Relaxed structures from a DFT study of Mg on Cu's site at the coherent twin boundary on (111) in Cu (Fm-3m)

They can include metastable forms and reference structures, such as a clean host or a free molecule. Learned potentials proposed many of the starting structures, and made any amorphous part.

A guest at one site (Cu191Mg), relaxed in r2SCAN:
192
Lattice="7.5852 -4.3793 0 0 8.7586 0 0 0 33.0426" pbc="T T T"
Cu 1.265 -0.731 2.043
Cu 3.792 -0.731 2.043
Cu 6.316 -0.727 2.044
Cu -0.001 1.461 2.043
Cu 2.528 1.46 2.037
Cu 5.057 1.461 2.043
Cu 1.263 3.649 2.043
Cu 3.794 3.649 2.043
Cu 6.326 3.653 2.044
Cu 2.528 5.833 2.044
Cu 5.057 -2.92 2.05
Cu 0 5.839 2.05
Cu 6.327 -3.645 4.114
Cu 5.05 -1.457 4.114
Cu 7.572 -1.452 4.095
Cu 1.264 0.73 4.097
Cu 3.792 0.73 4.097
Cu 6.315 0.734 4.114
Cu 2.528 2.919 4.097
Cu 5.07 2.927 4.095
Cu 1.263 5.102 4.114
Cu 3.793 5.102 4.114
Cu 0.006 7.302 4.114
Cu 2.528 7.284 4.095
Cu 2.528 -0.03 6.135
Cu 1.238 2.205 6.135
Cu 3.818 2.205 6.135
Cu 6.309 -2.179 6.174
Cu 0.016 0.009 6.187
Cu 5.04 0.009 6.187
Cu 7.57 0.005 6.174
Cu 6.333 2.2 6.174
Cu 2.528 4.36 6.187
Cu 5.072 4.384 6.174
Cu 1.267 6.554 6.174
Cu 3.789 6.554 6.174
Cu 5.057 -2.92 8.255
Cu 7.538 -2.908 8.255
Cu 3.806 -0.777 8.255
Cu 6.313 -0.726 8.255
Mg 2.528 1.46 8.255
Cu 5.104 1.471 8.255
Cu 1.23 3.685 8.255
Cu 3.826 3.685 8.255
Cu 6.328 3.654 8.255
Cu 0 5.839 8.255
Cu 2.528 5.83 8.255
Cu 1.251 7.982 8.255
Cu 6.309 -2.179 10.336
Cu 0.016 0.009 10.323
Cu 5.04 0.009 10.323
Cu 7.57 0.005 10.336
Cu 6.333 2.2 10.336
Cu 2.528 4.36 10.323
Cu 5.072 4.384 10.336
Cu 1.267 6.554 10.336
Cu 3.789 6.554 10.336
Cu 2.528 -0.03 10.375
Cu 1.238 2.205 10.375
Cu 3.818 2.205 10.375
Cu 6.327 -3.645 12.396
Cu 5.05 -1.457 12.396
Cu 7.572 -1.452 12.415
Cu 1.264 0.73 12.413
Cu 3.792 0.73 12.413
Cu 6.315 0.734 12.396
Cu 2.528 2.919 12.413
Cu 5.07 2.927 12.415
Cu 1.263 5.102 12.396
Cu 3.793 5.102 12.396
Cu 0.006 7.302 12.396
Cu 2.528 7.284 12.415
Cu 5.057 -2.92 14.46
Cu 1.265 -0.731 14.468
Cu 3.792 -0.731 14.468
Cu 6.316 -0.727 14.466
Cu -0.001 1.461 14.468
Cu 2.528 1.46 14.473
Cu 5.057 1.461 14.468
Cu 1.263 3.649 14.468
Cu 3.794 3.649 14.468
Cu 6.326 3.653 14.466
Cu 0 5.839 14.46
Cu 2.528 5.833 14.466
Cu 6.32 -2.189 16.526
Cu 0.001 0.001 16.529
Cu 2.528 -0.001 16.53
Cu 5.055 0.001 16.529
Cu 7.584 0 16.526
Cu 1.264 2.19 16.53
Cu 3.793 2.19 16.53
Cu 6.322 2.19 16.526
Cu 2.528 4.378 16.529
Cu 5.058 4.38 16.526
Cu 1.264 6.568 16.526
Cu 3.792 6.568 16.526
Cu 6.321 -3.649 18.588
Cu 2.528 -1.46 18.589
Cu 5.057 -1.46 18.588
Cu 1.264 0.73 18.59
Cu 3.792 0.73 18.59
Cu 6.321 0.73 18.588
Cu -0.001 2.92 18.589
Cu 2.528 2.919 18.59
Cu 5.057 2.92 18.589
Cu 1.264 5.109 18.588
Cu 3.793 5.109 18.588
Cu 0 7.299 18.588
Cu 5.057 -2.92 20.65
Cu 1.264 -0.73 20.65
Cu 3.793 -0.73 20.65
Cu 6.321 -0.73 20.65
Cu 0 1.46 20.65
Cu 5.057 1.46 20.65
Cu 1.264 3.649 20.65
Cu 3.793 3.649 20.65
Cu 6.321 3.65 20.65
Cu 0 5.839 20.65
Cu 2.528 5.839 20.65
Cu 2.528 1.46 20.651
Cu 3.793 -2.19 22.71
Cu 6.321 -2.19 22.71
Cu 0 0 22.711
Cu 2.528 0 22.71
Cu 5.057 0 22.711
Cu 1.264 2.19 22.71
Cu 3.793 2.19 22.71
Cu 6.321 2.19 22.71
Cu 0 4.379 22.71
Cu 2.528 4.379 22.711
Cu 5.057 4.379 22.71
Cu 1.264 6.569 22.71
Cu 6.321 -3.65 24.776
Cu 2.528 -1.46 24.776
Cu 5.057 -1.46 24.776
Cu 1.264 0.73 24.776
Cu 3.792 0.73 24.776
Cu 6.321 0.73 24.776
Cu 0 2.92 24.776
Cu 2.528 2.919 24.776
Cu 5.057 2.92 24.776
Cu 1.264 5.109 24.776
Cu 3.792 5.109 24.776
Cu 0 7.299 24.776
Cu 3.793 -2.19 26.843
Cu 6.321 -2.19 26.843
Cu 0 0 26.842
Cu 2.528 0 26.842
Cu 5.057 0 26.842
Cu 1.264 2.19 26.842
Cu 3.793 2.19 26.842
Cu 6.321 2.19 26.843
Cu 0 4.379 26.843
Cu 2.528 4.379 26.842
Cu 5.057 4.379 26.843
Cu 1.264 6.569 26.843
Cu 5.057 -2.92 28.903
Cu 1.264 -0.73 28.903
Cu 3.793 -0.73 28.903
Cu 6.321 -0.73 28.903
Cu 0 1.46 28.903
Cu 2.528 1.46 28.902
Cu 5.057 1.46 28.903
Cu 1.264 3.649 28.903
Cu 3.793 3.649 28.903
Cu 6.321 3.65 28.903
Cu 0 5.839 28.903
Cu 2.528 5.839 28.903
Cu 6.321 -3.649 30.965
Cu 2.528 -1.46 30.964
Cu 5.057 -1.46 30.965
Cu 1.264 0.73 30.963
Cu 3.792 0.73 30.963
Cu 6.321 0.73 30.965
Cu -0.001 2.92 30.964
Cu 2.528 2.919 30.963
Cu 5.057 2.92 30.964
Cu 1.264 5.109 30.965
Cu 3.793 5.109 30.965
Cu 0 7.299 30.965
Cu 6.32 -2.189 33.027
Cu 0.001 0.001 33.024
Cu 2.528 -0.001 33.023
Cu 5.055 0.001 33.024
Cu 7.584 0 33.027
Cu 1.264 2.19 33.023
Cu 3.793 2.19 33.023
Cu 6.322 2.19 33.027
Cu 2.528 4.378 33.024
Cu 5.058 4.38 33.027
Cu 1.264 6.568 33.027
Cu 3.792 6.568 33.027

A guest at one site (Cu191Mg), relaxed in r2SCAN:
192
Lattice="7.5852 -4.3793 0 0 8.7586 0 0 0 33.0426" pbc="T T T"
Cu 5.044 -2.912 2.031
Cu 1.264 -0.73 2.033
Cu 3.788 -0.726 2.049
Cu 6.32 -0.736 2.049
Cu 0 1.46 2.033
Cu 2.541 1.467 2.031
Cu 5.063 1.462 2.049
Cu 1.265 3.643 2.049
Cu 6.321 3.649 2.033
Cu 3.798 3.654 2.049
Cu 0 5.824 2.031
Cu 2.522 5.841 2.049
Cu 6.295 -3.635 4.072
Cu 2.515 -1.452 4.121
Cu 5.043 -1.455 4.112
Cu 1.29 0.745 4.072
Cu 3.803 0.739 4.112
Cu 6.324 0.716 4.112
Cu 0 2.904 4.121
Cu 2.542 2.924 4.112
Cu 5.071 2.928 4.121
Cu 1.262 5.095 4.112
Cu 3.782 5.118 4.112
Cu 0 7.269 4.072
Cu 3.792 -2.189 6.187
Cu 6.297 -2.15 6.186
Mg 0 0 6.192
Cu 2.575 0.001 6.186
Cu 5.057 0 6.186
Cu 6.298 2.149 6.186
Cu 1.288 2.23 6.186
Cu 3.793 2.19 6.187
Cu 0 4.379 6.187
Cu 2.528 4.379 6.186
Cu 5.01 4.38 6.186
Cu 1.287 6.528 6.186
Cu 5.07 -2.927 8.259
Cu 1.293 -0.747 8.305
Cu 3.803 -0.737 8.266
Cu 6.322 -0.717 8.266
Cu 0 1.493 8.305
Cu 2.515 1.452 8.259
Cu 5.046 1.454 8.266
Cu 3.782 3.643 8.266
Cu 6.292 3.633 8.305
Cu 1.264 3.662 8.266
Cu 2.54 5.833 8.266
Cu 0 5.854 8.259
Cu 3.791 -2.189 10.335
Cu 6.314 -2.186 10.346
Cu 0 0 10.344
Cu 2.535 0.004 10.346
Cu 5.057 0 10.339
Cu 1.271 2.194 10.346
Cu 3.794 2.191 10.335
Cu 6.321 2.181 10.346
Cu 0 4.377 10.335
Cu 2.528 4.379 10.339
Cu 5.05 4.383 10.346
Cu 1.264 6.561 10.346
Cu 6.32 -3.649 12.403
Cu 2.527 -1.459 12.401
Cu 5.054 -1.459 12.403
Cu 1.265 0.73 12.403
Cu 3.795 0.732 12.403
Cu 6.322 0.727 12.403
Cu 0 2.918 12.401
Cu 2.531 2.92 12.403
Cu 5.058 2.92 12.401
Cu 1.263 5.106 12.403
Cu 3.791 5.111 12.403
Cu 0 7.298 12.403
Cu 5.057 -2.919 14.464
Cu 1.264 -0.73 14.463
Cu 3.792 -0.729 14.463
Cu 6.321 -0.731 14.463
Cu 0 1.46 14.463
Cu 2.529 1.46 14.464
Cu 5.058 1.46 14.463
Cu 1.264 3.648 14.463
Cu 3.793 3.65 14.463
Cu 6.321 3.65 14.463
Cu 0 5.839 14.464
Cu 2.528 5.84 14.463
Cu 3.793 -2.19 16.525
Cu 6.321 -2.19 16.525
Cu 0 0 16.525
Cu 2.528 0 16.525
Cu 5.057 0 16.524
Cu 1.264 2.189 16.525
Cu 3.793 2.19 16.525
Cu 6.321 2.19 16.525
Cu 0 4.379 16.525
Cu 2.528 4.379 16.524
Cu 5.057 4.379 16.525
Cu 1.264 6.569 16.525
Cu 6.321 -3.649 18.586
Cu 2.528 -1.46 18.586
Cu 5.057 -1.46 18.586
Cu 1.264 0.73 18.586
Cu 3.793 0.73 18.586
Cu 6.321 0.73 18.586
Cu 0 2.92 18.586
Cu 2.528 2.92 18.586
Cu 5.057 2.919 18.586
Cu 1.264 5.109 18.586
Cu 3.793 5.109 18.586
Cu 0 7.299 18.586
Cu 5.057 -2.92 20.647
Cu 1.264 -0.73 20.647
Cu 3.793 -0.73 20.647
Cu 6.321 -0.73 20.647
Cu 0 1.46 20.647
Cu 2.528 1.46 20.647
Cu 5.057 1.46 20.647
Cu 1.264 3.65 20.647
Cu 3.792 3.649 20.647
Cu 6.321 3.649 20.647
Cu 0 5.839 20.647
Cu 2.528 5.839 20.647
Cu 3.793 -2.19 22.708
Cu 6.321 -2.19 22.707
Cu 0 0 22.707
Cu 2.528 0 22.707
Cu 5.057 0 22.708
Cu 1.264 2.19 22.707
Cu 3.792 2.19 22.708
Cu 6.321 2.19 22.707
Cu 0 4.379 22.708
Cu 2.528 4.379 22.708
Cu 5.057 4.379 22.707
Cu 1.264 6.569 22.707
Cu 6.321 -3.649 24.773
Cu 2.528 -1.46 24.773
Cu 5.057 -1.46 24.774
Cu 1.264 0.73 24.773
Cu 3.793 0.73 24.774
Cu 6.321 0.73 24.774
Cu 0 2.92 24.773
Cu 2.528 2.92 24.774
Cu 5.057 2.919 24.773
Cu 1.264 5.109 24.774
Cu 3.792 5.109 24.774
Cu 0 7.299 24.773
Cu 3.792 -2.189 26.84
Cu 6.321 -2.19 26.839
Cu 0 0 26.838
Cu 2.528 0 26.839
Cu 5.057 0 26.84
Cu 1.264 2.19 26.839
Cu 3.793 2.19 26.84
Cu 6.321 2.19 26.839
Cu 0 4.379 26.84
Cu 2.528 4.379 26.84
Cu 5.057 4.379 26.839
Cu 1.264 6.569 26.839
Cu 5.056 -2.919 28.9
Cu 1.264 -0.73 28.898
Cu 3.792 -0.73 28.901
Cu 6.321 -0.73 28.901
Cu 0 1.459 28.898
Cu 2.529 1.46 28.9
Cu 5.057 1.46 28.901
Cu 1.264 3.649 28.901
Cu 3.793 3.65 28.901
Cu 6.321 3.65 28.898
Cu 0 5.838 28.9
Cu 2.528 5.839 28.901
Cu 6.32 -3.649 30.959
Cu 2.527 -1.459 30.96
Cu 5.056 -1.459 30.963
Cu 1.265 0.73 30.959
Cu 3.793 0.731 30.963
Cu 6.321 0.729 30.963
Cu 0 2.918 30.96
Cu 2.529 2.92 30.963
Cu 5.058 2.92 30.96
Cu 1.264 5.108 30.963
Cu 3.792 5.11 30.963
Cu 0 7.298 30.959
Cu 3.787 -2.186 33.022
Cu 6.319 -2.19 33.021
Cu 0 0 33.016
Cu 2.529 0.001 33.021
Cu 5.057 0 33.028
Cu 1.266 2.189 33.021
Cu 3.798 2.193 33.022
Cu 6.322 2.188 33.021
Cu 0 4.373 33.022
Cu 2.528 4.379 33.028
Cu 5.056 4.381 33.021
Cu 1.263 6.568 33.021

A guest at one site (Cu191Mg), relaxed in r2SCAN:
192
Lattice="7.5852 -4.3793 0 0 8.7586 0 0 0 33.0426" pbc="T T T"
Cu 5.046 -2.91 2.048
Cu 7.559 -2.904 2.006
Cu 6.308 -0.725 2.048
Cu 2.555 1.475 2.006
Cu 5.067 1.469 2.048
Cu 3.806 3.654 2.048
Cu 0.003 5.825 2.048
Cu 2.526 5.825 2.048
Cu 1.264 7.998 2.006
Cu 3.779 -0.722 2.057
Cu 1.264 3.633 2.057
Cu 6.335 3.657 2.057
Cu 5.057 -1.46 4.123
Cu 7.562 -1.42 4.123
Mg 1.264 0.73 4.122
Cu 3.839 0.73 4.123
Cu 6.321 0.73 4.123
Cu 5.057 2.92 4.123
Cu 7.562 2.88 4.123
Cu 2.552 2.959 4.123
Cu 1.264 5.109 4.123
Cu 3.793 5.109 4.123
Cu 6.275 5.109 4.123
Cu 2.551 7.259 4.123
Cu 3.805 -2.194 6.198
Cu 6.334 -2.197 6.188
Cu 2.555 -0.015 6.238
Cu 5.067 -0.009 6.198
Cu 1.264 2.22 6.238
Cu 3.779 2.182 6.188
Cu 6.308 2.185 6.198
Cu 0.002 4.393 6.198
Cu 2.526 4.393 6.198
Cu 5.046 4.37 6.198
Cu 7.559 4.364 6.238
Cu 1.264 6.584 6.188
Cu 1.264 -0.73 8.28
Cu 3.805 -0.737 8.283
Cu 6.327 -0.731 8.265
Cu 0 1.46 8.28
Cu 2.528 1.46 8.28
Cu 5.053 1.456 8.265
Cu 7.584 1.465 8.265
Cu 3.787 3.648 8.265
Cu 6.308 3.642 8.283
Cu 1.264 3.664 8.283
Cu 2.53 5.845 8.265
Cu 5.061 5.835 8.265
Cu 6.32 -2.189 10.337
Cu 2.53 -0.001 10.342
Cu 5.059 0.001 10.339
Cu 7.583 0.001 10.339
Cu 1.264 2.191 10.342
Cu 3.794 2.19 10.337
Cu 6.321 2.187 10.339
Cu 2.531 4.381 10.339
Cu 5.054 4.38 10.339
Cu 7.584 4.378 10.342
Cu 1.264 6.567 10.337
Cu 3.793 6.566 10.339
Cu 6.321 -3.649 12.4
Cu 2.528 -1.46 12.4
Cu 5.056 -1.459 12.398
Cu 1.264 0.73 12.4
Cu 3.793 0.73 12.4
Cu 6.321 0.73 12.401
Cu -0.001 2.919 12.4
Cu 2.529 2.919 12.4
Cu 5.058 2.92 12.398
Cu 1.264 5.108 12.398
Cu 3.793 5.109 12.401
Cu 0 7.298 12.4
Cu 5.057 -2.919 14.461
Cu 1.264 -0.73 14.461
Cu 3.792 -0.73 14.461
Cu 6.321 -0.73 14.461
Cu 0 1.46 14.461
Cu 2.528 1.46 14.461
Cu 5.057 1.46 14.461
Cu 1.264 3.649 14.461
Cu 3.793 3.649 14.461
Cu 6.321 3.65 14.461
Cu 0 5.839 14.461
Cu 2.528 5.839 14.461
Cu 3.792 -2.19 16.522
Cu 6.321 -2.19 16.522
Cu 0 0 16.522
Cu 2.528 0 16.522
Cu 5.057 0 16.522
Cu 1.264 2.19 16.522
Cu 3.792 2.189 16.522
Cu 6.321 2.19 16.522
Cu 0 4.379 16.522
Cu 2.529 4.379 16.522
Cu 5.057 4.379 16.522
Cu 1.264 6.569 16.522
Cu 6.321 -3.649 18.583
Cu 2.528 -1.46 18.583
Cu 5.057 -1.46 18.582
Cu 1.264 0.73 18.583
Cu 3.793 0.73 18.583
Cu 6.321 0.73 18.583
Cu 0 2.919 18.583
Cu 2.528 2.919 18.583
Cu 5.057 2.92 18.582
Cu 1.264 5.109 18.582
Cu 3.793 5.109 18.583
Cu 0 7.299 18.583
Cu 5.057 -2.919 20.644
Cu 1.264 -0.73 20.644
Cu 3.793 -0.73 20.644
Cu 6.321 -0.73 20.644
Cu 0 1.46 20.644
Cu 2.528 1.46 20.644
Cu 5.057 1.46 20.644
Cu 1.264 3.65 20.644
Cu 3.793 3.649 20.644
Cu 6.321 3.649 20.644
Cu 0 5.839 20.644
Cu 2.528 5.839 20.644
Cu 3.793 -2.19 22.705
Cu 6.321 -2.19 22.705
Cu 0 0 22.704
Cu 2.529 0 22.704
Cu 5.057 0 22.705
Cu 1.264 2.19 22.704
Cu 3.792 2.19 22.705
Cu 6.321 2.19 22.705
Cu 0 4.379 22.705
Cu 2.528 4.379 22.705
Cu 5.057 4.379 22.705
Cu 1.264 6.569 22.705
Cu 6.321 -3.649 24.77
Cu 2.528 -1.46 24.77
Cu 5.057 -1.46 24.771
Cu 1.264 0.73 24.769
Cu 3.793 0.73 24.77
Cu 6.321 0.73 24.771
Cu 0 2.92 24.77
Cu 2.528 2.92 24.77
Cu 5.057 2.92 24.771
Cu 1.264 5.109 24.771
Cu 3.793 5.109 24.771
Cu 0 7.299 24.77
Cu 3.792 -2.19 26.837
Cu 6.32 -2.189 26.836
Cu 0 0 26.835
Cu 2.528 0 26.835
Cu 5.057 0 26.837
Cu 1.264 2.189 26.835
Cu 3.793 2.19 26.836
Cu 6.321 2.19 26.837
Cu 0 4.379 26.837
Cu 2.529 4.379 26.837
Cu 5.057 4.38 26.837
Cu 1.264 6.568 26.836
Cu 5.056 -2.919 28.898
Cu 1.264 -0.731 28.895
Cu 3.791 -0.729 28.895
Cu 6.32 -0.73 28.898
Cu -0.001 1.46 28.895
Cu 2.529 1.46 28.895
Cu 5.058 1.46 28.898
Cu 1.264 3.648 28.895
Cu 3.794 3.65 28.898
Cu 6.323 3.65 28.895
Cu 0 5.838 28.898
Cu 2.528 5.838 28.898
Cu 6.32 -3.648 30.957
Cu 5.051 -1.456 30.957
Cu 7.583 -1.46 30.957
Cu 1.264 0.73 30.952
Cu 3.793 0.731 30.957
Cu 6.321 0.73 30.964
Cu 2.53 2.919 30.957
Cu 5.063 2.923 30.957
Cu 1.264 5.102 30.957
Cu 3.793 5.109 30.964
Cu 0.001 7.297 30.957
Cu 2.527 7.297 30.957
Cu 6.308 -2.182 33.009
Cu 0 0 33.011
Cu 2.528 0 33.011
Cu 5.052 0.004 33.028
Cu 7.584 -0.006 33.028
Cu 1.264 2.19 33.011
Cu 3.806 2.197 33.009
Cu 6.327 2.192 33.028
Cu 2.529 4.373 33.028
Cu 5.062 4.383 33.028
Cu 1.264 6.554 33.009
Cu 3.786 6.571 33.028

A guest at one site (Cu191Mg), relaxed in r2SCAN:
192
Lattice="7.5852 -4.3793 0 0 8.7586 0 0 0 33.0426" pbc="T T T"
Cu 5.057 -2.92 2.059
Cu 7.539 -2.919 2.059
Cu 3.816 -0.77 2.059
Cu 6.321 -0.73 2.059
Mg 2.528 1.46 2.059
Cu 5.103 1.46 2.059
Cu 6.321 3.649 2.059
Cu 1.241 3.689 2.059
Cu 3.816 3.689 2.059
Cu 0 5.839 2.059
Cu 2.528 5.839 2.059
Cu 1.241 7.989 2.059
Cu 5.07 -1.464 4.134
Cu 2.528 -1.444 4.125
Cu 6.332 0.721 4.134
Cu 0.014 2.912 4.125
Cu 5.043 2.912 4.125
Cu 7.572 2.915 4.134
Cu 1.267 5.123 4.134
Cu 3.79 5.123 4.134
Cu 6.31 5.1 4.134
Cu 1.238 0.715 4.176
Cu 3.819 0.715 4.176
Cu 2.528 2.95 4.176
Cu 3.794 -2.183 6.196
Cu 6.326 -2.194 6.196
Cu 2.528 0 6.212
Cu 5.07 -0.008 6.215
Cu 1.264 2.19 6.212
Cu 3.793 2.19 6.212
Cu 6.316 2.186 6.196
Cu 0.006 4.377 6.196
Cu 2.528 4.395 6.215
Cu 5.051 4.377 6.196
Cu 7.572 4.372 6.215
Cu 1.263 6.575 6.196
Cu 5.057 -2.92 8.266
Cu 1.263 -0.73 8.271
Cu 3.794 -0.73 8.271
Cu 6.326 -0.733 8.271
Cu -0.001 1.458 8.271
Cu 2.528 1.46 8.276
Cu 5.057 1.458 8.271
Cu 6.316 3.646 8.271
Cu 1.265 3.651 8.271
Cu 3.792 3.651 8.271
Cu 0 5.839 8.266
Cu 2.528 5.845 8.271
Cu 3.793 -2.19 10.336
Cu 6.321 -2.19 10.336
Cu 2.528 -0.001 10.338
Cu 5.058 0 10.336
Cu 1.263 2.19 10.338
Cu 3.793 2.19 10.338
Cu 6.321 2.189 10.336
Cu 0 4.38 10.336
Cu 2.528 4.38 10.336
Cu 5.056 4.38 10.336
Cu 7.584 4.379 10.336
Cu 1.264 6.569 10.336
Cu 6.321 -3.649 12.397
Cu 2.528 -1.46 12.397
Cu 5.057 -1.46 12.397
Cu 1.264 0.73 12.397
Cu 3.793 0.73 12.397
Cu 6.321 0.73 12.397
Cu 0 2.92 12.397
Cu 2.528 2.92 12.397
Cu 5.057 2.92 12.397
Cu 1.264 5.109 12.397
Cu 3.793 5.109 12.397
Cu 0 7.299 12.397
Cu 5.057 -2.92 14.458
Cu 1.264 -0.73 14.458
Cu 3.792 -0.73 14.458
Cu 6.321 -0.73 14.458
Cu 0 1.46 14.458
Cu 2.528 1.46 14.458
Cu 5.057 1.46 14.458
Cu 1.264 3.649 14.458
Cu 3.793 3.649 14.458
Cu 6.321 3.65 14.458
Cu 0 5.839 14.458
Cu 2.528 5.839 14.458
Cu 3.793 -2.19 16.519
Cu 6.321 -2.19 16.519
Cu 0 0 16.519
Cu 2.528 0 16.519
Cu 5.057 0 16.519
Cu 1.264 2.19 16.519
Cu 3.793 2.19 16.519
Cu 6.321 2.19 16.519
Cu 0 4.379 16.519
Cu 2.528 4.379 16.519
Cu 5.057 4.379 16.519
Cu 1.264 6.569 16.519
Cu 6.321 -3.65 18.58
Cu 2.528 -1.46 18.58
Cu 5.057 -1.46 18.58
Cu 1.264 0.73 18.58
Cu 3.792 0.73 18.58
Cu 6.321 0.73 18.58
Cu 0 2.92 18.58
Cu 2.528 2.919 18.58
Cu 5.057 2.92 18.58
Cu 1.264 5.109 18.58
Cu 3.792 5.109 18.58
Cu 0 7.299 18.58
Cu 5.057 -2.92 20.641
Cu 1.264 -0.73 20.641
Cu 3.793 -0.73 20.641
Cu 6.321 -0.73 20.641
Cu 0 1.46 20.641
Cu 2.528 1.46 20.641
Cu 5.057 1.46 20.641
Cu 1.264 3.65 20.641
Cu 3.793 3.65 20.641
Cu 6.321 3.649 20.641
Cu 0 5.839 20.641
Cu 2.528 5.839 20.641
Cu 3.793 -2.19 22.701
Cu 6.321 -2.19 22.701
Cu 0 0 22.701
Cu 2.528 0 22.701
Cu 5.057 0 22.701
Cu 1.264 2.19 22.701
Cu 3.793 2.19 22.701
Cu 6.321 2.189 22.701
Cu 0 4.38 22.701
Cu 2.528 4.379 22.701
Cu 5.057 4.38 22.701
Cu 1.264 6.569 22.701
Cu 6.321 -3.649 24.768
Cu 2.528 -1.46 24.767
Cu 5.057 -1.46 24.768
Cu 1.265 0.73 24.766
Cu 3.792 0.73 24.766
Cu 6.321 0.73 24.768
Cu 0 2.92 24.767
Cu 2.528 2.919 24.766
Cu 5.057 2.92 24.767
Cu 1.264 5.109 24.768
Cu 3.793 5.109 24.768
Cu 0 7.299 24.768
Cu 6.32 -2.189 26.834
Cu 0.002 0.001 26.832
Cu 2.528 -0.001 26.831
Cu 5.055 0.001 26.832
Cu 7.584 0 26.834
Cu 1.264 2.19 26.831
Cu 3.793 2.19 26.831
Cu 6.322 2.19 26.834
Cu 2.528 4.378 26.832
Cu 5.058 4.38 26.834
Cu 1.264 6.568 26.834
Cu 3.792 6.568 26.834
Cu 5.057 -2.92 28.899
Cu 1.265 -0.731 28.892
Cu 3.792 -0.731 28.892
Cu 6.315 -0.726 28.893
Cu -0.001 1.461 28.892
Cu 2.528 1.46 28.887
Cu 5.057 1.461 28.892
Cu 1.263 3.649 28.892
Cu 3.794 3.649 28.892
Cu 6.327 3.653 28.893
Cu 0 5.839 28.899
Cu 2.528 5.832 28.893
Cu 7.572 -1.452 30.944
Cu 1.264 0.73 30.946
Cu 3.793 0.73 30.946
Cu 2.528 2.92 30.946
Cu 5.07 2.927 30.944
Cu 2.528 7.283 30.944
Cu 6.326 -3.645 30.963
Cu 5.051 -1.457 30.963
Cu 6.316 0.734 30.963
Cu 1.263 5.103 30.963
Cu 3.794 5.103 30.963
Cu 0.006 7.301 30.963
Cu 6.31 -2.181 33.026
Cu 0.014 0.008 33.035
Cu 2.528 -0.03 32.984
Cu 5.043 0.008 33.035
Cu 7.572 0.005 33.026
Cu 1.238 2.205 32.984
Cu 3.819 2.205 32.984
Cu 6.332 2.199 33.026
Cu 2.528 4.363 33.035
Cu 5.07 4.384 33.026
Cu 1.267 6.555 33.026
Cu 3.79 6.555 33.026
